Relaxed structures: amorphous Al26Hf25Zr25Ti24 oxide

A learned potential made each cell by melting and quenching, and DFT then relaxed it at 0 K.

A cell of the glass, with its volume free (Al10Hf9O67Ti8Zr9), relaxed in r2SCAN+rVV10:
103
Lattice="10.5025 0 0 0 10.5025 0 0 0 10.5025" pbc="T T T"
Ti 2.522 1.105 0.026
O 10.31 4.378 0.144
Zr 8.401 3.543 0.284
O 2.051 8.225 0.319
Al 10.233 1.206 0.36
O 3.142 3.073 0.46
O 7.641 8.369 0.463
Al 3.398 6.989 0.61
O 2.24 5.561 0.731
O 6.628 0.158 0.757
O 4.792 5.58 0.752
Hf 6.541 6.753 0.822
Zr 5.499 1.794 0.852
O 10.07 7.122 0.963
O 1.199 0.504 1.253
Zr 0.463 9.009 1.315
O 9.213 10.396 1.288
O 4.672 8.016 1.462
O 3.81 0.749 1.644
O 9.838 2.413 1.662
Ti 3.383 4.466 1.686
O 7.226 2.538 1.756
O 7.525 5.202 1.836
Zr 7.665 9.642 2.391
O 4.865 3.456 2.494
Al 6.615 3.873 2.674
Zr 3.989 9.493 2.722
Hf 9.194 6.562 2.838
O 7.068 7.533 2.789
O 1.958 8.961 2.803
O 2.207 3.833 2.962
O 9.522 8.607 3.01
O 3.148 6.061 3.23
O 5.878 10.156 3.301
Hf 10.069 1.617 3.476
O 10.072 4.773 3.531
O 0.587 6.905 3.522
O 8.255 0.687 3.739
Al 1.396 5.316 3.721
Zr 3.439 2.406 4.013
O 7.344 3.907 4.209
O 0.336 10.429 4.227
O 3.389 0.364 4.289
Ti 0.654 8.685 4.298
O 5.472 2.036 4.487
O 1.436 2.253 4.619
O 4.674 8.206 4.648
O 5.464 5.792 4.731
O 8.362 6.463 4.722
Ti 6.541 7.272 4.683
Ti 3.623 6.621 4.902
Hf 6.694 0.523 5.069
O 9.5 2.657 5.076
Ti 8.965 4.465 5.097
O 7.408 9.03 5.245
O 1.864 5.661 5.437
O 2.239 8.253 5.38
O 3.805 3.636 5.572
Zr 5.996 3.582 5.79
O 10.159 8.31 5.995
Hf 3.145 9.949 6.022
O 7.26 2.019 6.391
Hf 0.644 2.555 6.414
O 10.287 4.59 6.412
O 5.087 0.247 6.482
O 7.608 4.718 6.473
Al 8.389 8.165 6.573
O 1.659 0.546 6.723
O 3.891 6.225 6.808
O 6.768 7.215 6.756
Zr 0.628 6.553 6.915
Al 3.51 4.426 7.221
O 9.807 1.442 7.464
O 1.943 3.543 7.606
O 9.09 6.724 7.61
O 5.263 3.941 7.666
O 3.821 9.134 7.786
O 8.647 9.419 7.83
Zr 0.16 9.984 7.819
Hf 5.098 7.488 7.926
Al 8.184 2.054 8.002
O 1.289 8.252 7.988
Ti 7.754 5.536 8.103
Ti 5.292 0.096 8.346
O 6.9 0.906 8.573
O 8.251 3.745 8.622
O 0.754 5.841 8.831
O 6.14 9.051 8.883
O 3.448 4.8 9.003
O 6.088 6.083 9.09
Al 2.58 8.632 9.139
O 2.156 10.356 9.298
Al 5.117 4.559 9.419
O 3.818 7.372 9.452
O 4.396 1.098 9.622
Hf 1.663 4.083 9.678
O 10.181 9.94 9.771
Hf 7.988 10.011 9.781
O 8.758 1.657 9.877
O 1.045 2.118 9.858
O 8.266 5.79 10.026
Al 10.033 6.034 10.12
O 6.132 3.415 10.251

A cell of the glass, with its volume free (Al8Hf9O66Ti9Zr9), relaxed in r2SCAN+rVV10:
101
Lattice="10.5175 0 0 0 10.5175 0 0 0 10.5175" pbc="T T T"
Ti 8.404 9.717 0.027
O 6.588 2.219 0.087
O 8.237 5.743 0.373
Hf 10.397 2.455 0.542
O 5.368 7.285 0.613
Zr 3.994 8.749 0.553
O 6.715 9.958 0.566
O 10.448 6.597 0.74
O 4.075 0.41 0.802
O 1.668 1.478 0.872
O 9.39 0.736 0.953
O 5.577 4.402 0.962
Zr 0.758 8.385 1.174
O 2.602 7.511 1.337
Hf 6.007 1.022 1.474
O 0.581 4.176 1.492
Al 9.609 5.246 1.514
O 8.572 3.662 1.635
O 9.161 8.831 1.687
O 3.251 2.911 2.201
Ti 4.761 4.179 2.44
O 3.177 5.408 2.543
O 6.713 8.366 2.545
O 1.057 10.002 2.504
Zr 2.704 0.854 2.596
Al 1.969 4.086 2.552
O 6.17 2.726 2.854
O 3.961 8.749 2.892
Zr 9.586 0.144 2.969
O 7.473 0.583 3.11
O 10.325 2.1 3.097
Ti 7.589 3.893 3.145
O 0.975 7.132 3.13
O 9.13 5.815 3.201
Ti 2.846 7.106 3.19
Ti 8.245 7.694 3.183
O 4.711 0.797 3.269
O 6.223 5.116 3.441
Ti 5.549 8.351 3.942
O 9.261 8.913 4.105
O 1.289 4.074 4.223
O 2.151 1.422 4.417
O 4.064 4.042 4.479
O 4.498 6.921 4.548
Zr 6.182 1.163 4.557
O 8.303 3.03 4.589
Hf 0.254 5.907 4.729
O 7.165 7.347 4.674
Ti 10.214 2.573 4.901
O 5.735 9.701 5.132
O 9.764 0.688 5.164
O 2.15 6.589 5.231
O 1.232 9.208 5.301
Hf 5.364 5.261 5.363
O 6.096 2.924 5.716
Hf 2.699 3.546 5.848
Al 9.998 9.038 5.75
O 9.929 4.422 5.883
O 7.253 5.208 6.033
O 9.93 7.212 5.978
Zr 1.87 0.464 6.221
Al 2.268 8.067 6.155
O 0.978 2.397 6.439
Al 7.707 3.549 6.4
O 3.457 9.35 6.435
O 3.605 1.846 6.476
O 8.313 9.127 6.557
Zr 7.887 7.089 6.678
O 6.588 0.737 6.841
O 9.033 2.475 6.995
O 4.356 4.467 7.027
Hf 8.66 0.483 7.246
O 1.759 4.723 7.243
O 6.031 7.63 7.32
Zr 5.226 9.569 7.335
O 0.026 10.01 7.308
Hf 5.266 2.295 7.632
O 1.657 7.813 7.799
Hf 0.004 3.719 7.966
O 6.923 3.367 8.088
O 2.044 0.301 8.29
O 8.331 6.004 8.289
Al 1.728 6.127 8.38
O 4.664 0.618 8.591
Al 1.072 9.308 8.721
Al 4.211 4.797 8.836
O 0.138 5.635 8.882
O 8.474 0.319 9.122
O 4.007 3.058 9.19
O 5.822 5.433 9.178
O 4.752 8.632 9.155
O 1.105 2.613 9.288
O 3.117 5.982 9.342
Ti 6.039 7.254 9.496
O 9.256 3.41 9.635
Hf 2.878 1.403 9.708
Ti 9.277 6.783 9.697
O 7.755 8.082 9.653
O 10.22 8.639 9.749
Zr 7.243 4.016 10.033
O 2.081 9.326 10.274

A cell of the glass, with its volume free (Al10Hf9O67Ti8Zr9), relaxed in r2SCAN+rVV10:
103
Lattice="10.6712 0 0 0 10.6712 0 0 0 10.6712" pbc="T T T"
O 0.021 5.694 0
Al 8.249 2.328 0.068
O 9.98 2.623 0.086
O 4.883 4.405 0.541
Hf 1.103 1.867 0.558
Ti 4.812 6.308 0.557
O 1.642 3.94 0.734
Al 8.075 10.141 0.711
O 9.605 9.189 0.804
O 3.316 2.063 0.87
Al 1.596 9.568 0.99
O 5.591 0.413 1.135
O 8.718 4.772 1.076
Ti 4.989 9.249 1.139
O 6.982 8.893 1.203
O 7.317 2.617 1.542
O 6.419 6.325 1.5
Ti 10.515 4.448 1.588
O 3.217 9.457 1.672
O 0.718 0.257 1.794
Hf 3.528 3.822 2.024
O 3.578 6.032 2.009
O 8.44 0.44 2.14
Zr 6.971 4.528 2.337
O 10.652 2.761 2.449
O 1.074 8.385 2.48
Al 9.964 10.204 2.49
O 5.046 8.181 2.62
Zr 6.392 1.324 2.948
O 5.342 3.278 2.897
O 0.157 5.485 2.969
Zr 7.097 7.931 3.012
Hf 3.088 7.884 3.225
O 9.163 8.935 3.453
O 2.334 3.794 3.574
O 8.551 6.659 3.746
O 8.332 4.03 3.824
Hf 10.556 7.35 3.819
O 4.642 0.98 3.858
Hf 9.512 2.444 4.012
O 6.782 9.638 4.016
O 6.329 5.615 4.102
O 10.016 0.391 4.267
O 1.885 6.697 4.343
O 7.726 1.377 4.519
O 1.869 0.871 4.66
O 3.017 9.297 4.746
Al 8.322 10.262 4.652
O 4.391 7.292 4.943
Zr 1.574 4.831 5.038
Ti 3.524 0.485 5.102
Al 5.073 5.74 5.332
O 0.057 3.205 5.37
Hf 8.064 5.507 5.443
O 0.416 8.775 5.429
Al 0.627 10.567 5.411
O 3.74 4.628 5.606
O 10.331 6.135 5.609
Ti 3.695 8.337 6.32
O 8.775 9.718 6.285
O 4.49 10.207 6.509
O 8.278 3.834 6.568
O 6.296 5.894 6.581
O 3.273 1.734 6.84
O 8.339 7.091 6.836
Hf 10.166 7.804 6.923
O 0.666 0.63 7.048
Ti 3.586 3.505 7.114
O 1.723 4.175 7.109
O 2.883 6.919 7.137
Zr 10.624 2.81 7.399
O 6.667 0.681 7.54
O 5.422 3.648 7.518
O 5.116 8.191 7.622
O 9.04 1.674 7.845
Zr 7.17 2.7 7.811
O 2.43 9.259 7.872
Ti 5.444 10.049 8.071
Hf 8.504 10.427 8.127
Zr 6.756 7.048 8.254
Hf 2.261 0.536 8.361
O 0.651 6.881 8.411
O 10.248 4.374 8.602
O 9.842 8.977 8.624
Ti 2.351 7.567 8.817
O 7.032 9.135 8.786
O 1.317 2.369 9.04
O 3.443 3.83 8.957
O 4.259 0.218 9.289
Al 5.146 4.064 9.447
Zr 1.541 4.67 9.373
O 5.693 5.772 9.38
O 7.872 3.634 9.503
O 8.485 6.582 9.494
O 5.754 2.407 9.714
O 2.902 6.16 9.844
Al 9.069 4.931 9.894
O 8.103 0.643 10.094
O 1.685 0.15 10.24
Zr 10.168 7.696 10.206
O 1.414 8.295 10.425
O 4.724 8.069 10.471
Al 4.685 1.388 10.618

A cell of the glass, with its volume free (Al8Hf8O64Ti9Zr9), relaxed in r2SCAN+rVV10:
98
Lattice="10.5521 0 0 0 10.5521 0 0 0 10.5521" pbc="T T T"
Hf 6.707 2.143 0.215
Zr 9.939 9.415 0.205
O 2.694 6.965 0.361
O 1.56 2.157 0.532
Al 0.957 6.438 0.749
O 6.354 0.234 0.931
Hf 3.147 3.634 0.942
O 5.289 7.928 1.028
O 9.735 3.749 1.068
O 0.779 8.251 1.203
Ti 10.279 1.966 1.334
O 8.392 1.613 1.357
O 1.552 4.82 1.418
Ti 7.992 4.538 1.482
O 7.118 6.167 1.478
Zr 3.14 8.543 1.615
O 8.24 8.769 1.589
O 4.001 10.441 1.596
O 4.497 4.877 1.703
O 9.992 6.14 1.911
O 10.316 0.122 1.967
O 6.65 3.403 2.043
Al 5.343 6.425 2.082
Al 0.112 4.534 2.548
Zr 7.765 0.064 2.569
O 3.68 2.516 2.561
Ti 9.113 7.607 2.89
O 0.227 2.597 3.036
O 3.949 7.226 3.004
O 2.333 9.645 3.215
Zr 3.853 0.62 3.519
O 8.867 4.29 3.457
Zr 5.108 3.697 3.554
O 6.063 0.279 3.652
O 5.767 5.716 3.848
O 8.965 9.395 3.784
Zr 0.422 9.82 3.78
O 0.239 7.771 3.873
O 0.965 4.93 4.106
O 8.037 6.955 4.05
O 8.351 1.4 4.197
Al 9.455 2.753 4.228
Al 4.109 6.414 4.585
O 3.623 4.658 4.722
O 2.328 1.655 4.766
O 6.779 3.424 4.823
O 4.832 2.016 4.851
Hf 7.539 5.282 5.017
Ti 6.598 1.429 5.114
Hf 1.994 3.546 5.344
O 2.551 7.164 5.292
Hf 0.657 6.484 5.369
O 3.855 10.083 5.357
O 0.893 10.326 5.639
O 10.422 2.968 5.705
O 4.946 7.57 5.771
O 9.382 5.501 5.94
Al 3.432 8.502 6.001
O 6.65 0.346 6.51
Hf 2.82 0.74 6.626
O 1.351 5.048 6.824
O 6.667 5.681 6.792
O 0.043 7.887 6.757
O 2.948 2.825 7.023
Ti 9.636 3.986 7.144
O 8.035 3.314 7.227
Ti 0.243 9.769 7.276
O 2.54 9.185 7.36
O 9.181 10.442 7.447
Hf 5.773 7.322 7.633
O 7.718 8.182 7.631
O 1.244 0.759 7.972
Ti 7.423 10.222 8.121
O 3.855 6.964 8.166
O 5.526 3.713 8.332
Zr 9.377 7.173 8.294
O 3.956 0.997 8.378
O 8.999 5.261 8.442
Al 4.062 2.797 8.55
Ti 7.044 4.596 8.461
O 0.303 3.434 8.605
Al 1.551 4.749 8.558
O 0.393 8.867 9.022
O 5.773 9.078 8.977
O 6.677 1.104 9.062
Hf 2.375 7.871 9.062
Ti 0.924 1.883 9.347
O 0.927 6.22 9.349
O 6.556 6.331 9.277
O 2.847 3.885 9.401
O 8.161 9.669 9.802
Zr 4.715 0.036 10.126
O 10.138 0.985 10.061
O 3.084 9.383 10.131
O 7.541 3.937 10.244
O 9.101 7.424 10.228
O 4.626 2.289 10.475
Zr 7.027 7.974 10.525

A cell of the glass, with its volume free (Al10Hf9O65Ti8Zr8), relaxed in r2SCAN+rVV10:
100
Lattice="10.6135 0 0 0 10.6135 0 0 0 10.6135" pbc="T T T"
O 4.252 2.701 0.206
Zr 0.777 4.697 0.241
O 6.275 0.761 0.282
Hf 5.602 7.716 0.275
O 1.826 8.818 0.275
O 4.498 9.364 0.405
O 0.464 0.496 0.485
Zr 4.308 4.744 0.541
Al 2.933 10.158 0.671
Zr 8.809 7.281 0.847
O 10.076 3.167 0.935
O 2.462 5.036 1.087
O 0.072 6.408 1.137
O 7.187 8.746 1.094
O 10.006 8.924 1.101
O 8.255 5.317 1.442
Al 7.223 10.437 1.502
O 7.296 2.974 1.588
O 5.684 6.103 1.563
Zr 5.501 2.109 1.784
O 8.693 0.639 1.907
Hf 1.202 7.816 2.026
Al 10.295 10.552 2.016
O 3.292 0.166 2.311
O 4.332 3.816 2.385
O 2.998 7.356 2.571
O 6.037 0.296 2.743
Zr 9.285 2.805 2.867
O 8.5 7.383 2.885
O 1.001 9.632 2.86
O 0.141 1.31 3.197
Hf 7.16 5.832 3.17
Al 4.656 10.031 3.32
O 5.231 8.375 3.507
O 0.049 4.067 3.584
O 5.685 2.66 3.844
O 0.374 6.994 3.884
Ti 4.144 6.976 3.932
Hf 1.868 0.446 4.072
O 7.929 4.192 4.105
Ti 4.003 3.815 4.207
O 5.371 5.585 4.2
O 2.794 5.211 4.37
O 9.23 9.564 4.423
O 8.484 1.819 4.558
O 2.891 2.334 4.558
Ti 9.359 7.808 4.628
O 3.871 0.026 4.767
Hf 0.849 5.302 4.845
O 7.943 6.578 5.047
Ti 6.935 2.738 5.103
Al 9.478 0.512 5.19
O 1.739 9.409 5.328
O 3.647 7.679 5.561
O 0.491 0.902 5.735
O 6.247 1.168 5.832
O 4.707 3.433 6.022
Al 8.241 5.221 6.125
Zr 4.129 1.431 6.249
O 9.98 4.854 6.275
O 10.369 7.646 6.328
Ti 1.734 8.164 6.526
O 8.617 0.28 6.726
O 7.188 3.91 6.678
O 1.694 6.114 6.803
O 7.024 8.647 6.807
Al 6.79 10.425 6.776
Hf 4.973 8.044 7.057
O 4.865 10.147 7.209
Al 1.102 0.515 7.331
O 2.495 1.538 7.494
O 4.962 6.033 7.513
O 8.262 6.349 7.591
Hf 5.428 4.055 7.879
O 1.131 9.407 7.883
Zr 10.411 6.074 7.956
O 3.172 7.952 8.002
O 4.768 2.076 8.304
O 6.837 0.62 8.369
Ti 3.095 6.129 8.517
Ti 7.888 7.9 8.498
Ti 8.607 0.736 8.551
O 0.019 0.819 8.697
O 3.561 4.259 8.861
O 5.901 8.576 8.997
O 9.798 7.646 9.24
Al 3.127 2.362 9.271
O 1.416 5.944 9.29
O 8.703 9.716 9.331
Zr 5.122 0.052 9.374
O 9.643 4.866 9.495
O 8.836 2.219 9.637
O 6.322 4.266 9.686
O 1.45 2.919 9.832
Hf 0.205 9.469 9.761
O 3.156 0.587 9.87
O 7.38 6.898 9.983
O 4.101 6.542 10.053
Al 0.005 1.957 10.206
Hf 8.09 3.959 10.53

A cell of the glass, with its volume free (Al8Hf9O64Ti8Zr9), relaxed in r2SCAN+rVV10:
98
Lattice="10.5568 0 0 0 10.5568 0 0 0 10.5568" pbc="T T T"
Al 1.414 0.161 0.037
O 3.759 2.919 0.006
O 2.573 9.231 0.09
O 4.858 10.468 0.224
Hf 5.588 1.808 0.387
O 5.511 7.805 0.448
Ti 6.425 9.332 0.436
O 9 3.265 0.542
O 0.683 1.861 0.718
Al 3.554 4.553 0.724
O 7.813 5.739 0.699
Zr 9.161 7.108 0.843
O 8.325 8.947 0.815
Ti 0.125 3.742 1.007
O 4.898 5.231 1.603
O 10.399 5.553 1.599
O 2.461 7.183 1.567
O 1.187 10.208 1.772
O 9.219 0.786 1.967
O 2.22 4.435 1.952
O 6.103 2.397 2.134
Al 2.365 8.913 2.07
O 6.527 10.021 2.249
Zr 8.464 9.652 2.82
Hf 0.506 1.188 2.858
O 2.625 1.916 2.856
Zr 1.254 6.167 2.912
O 8.833 7.567 2.933
O 0.183 3.221 3.208
Ti 5.3 5.794 3.222
O 5.614 7.581 3.274
O 3.51 9.78 3.251
O 1.176 8.171 3.395
Al 2.599 3.561 3.526
O 6.964 5.061 3.572
O 4.369 4.037 3.845
Zr 5.461 9.45 3.891
Zr 6.31 2.945 3.999
Al 3.26 0.868 4.16
O 9.889 10.297 4.242
Ti 8.302 6.344 4.348
O 10.179 5.757 4.364
O 1.52 0.546 4.545
O 5.046 1.164 4.477
O 2.165 5.296 4.535
O 8.222 2.425 4.586
O 7.415 9.985 4.607
Hf 9.811 3.763 5.023
Hf 1.044 9.182 5.143
O 2.506 2.903 5.288
O 4.793 6.119 5.254
O 7.722 7.372 5.628
Hf 8.706 0.662 5.744
O 2.561 7.959 5.723
O 8.28 4.899 5.751
O 10.336 2.008 5.946
O 5.104 9.029 5.859
O 5.678 3.321 5.951
Zr 3.865 4.294 5.985
O 3.223 0.59 6.132
O 10.457 7.885 6.11
Hf 1.223 6.324 6.339
Ti 4.216 7.357 6.438
Ti 1.543 1.353 6.517
O 6.914 0.881 6.659
Hf 4.985 1.445 6.686
O 0.227 4.577 6.742
O 0.823 10.253 6.985
O 3.113 5.826 7.103
O 8.731 9.816 7.229
Zr 6.668 9.393 7.281
Zr 7.672 6.088 7.368
O 5.876 7.274 7.419
O 3.99 2.885 7.724
O 1.458 2.538 7.993
O 5.02 0.021 8.133
O 1.235 7.337 8.106
O 8.78 7.372 8.326
Hf 10.238 8.722 8.253
Ti 10.376 3.583 8.38
O 8.722 4.654 8.546
O 9.417 2.118 8.652
O 3.913 8.133 8.781
Al 2.913 2.469 9.055
O 6.417 5.717 9.076
O 6.681 8.813 9.157
Al 5.545 7.312 9.279
O 2.655 0.74 9.381
Al 3.86 9.913 9.401
O 10.443 10.304 9.718
O 6.437 3.111 9.761
O 0.678 4.213 9.879
O 3.198 5.578 9.945
Zr 2.246 7.255 9.929
Ti 7.532 4.488 9.975
O 0.162 7.679 10.27
O 7.256 0.68 10.414
Hf 9.141 1.198 10.446
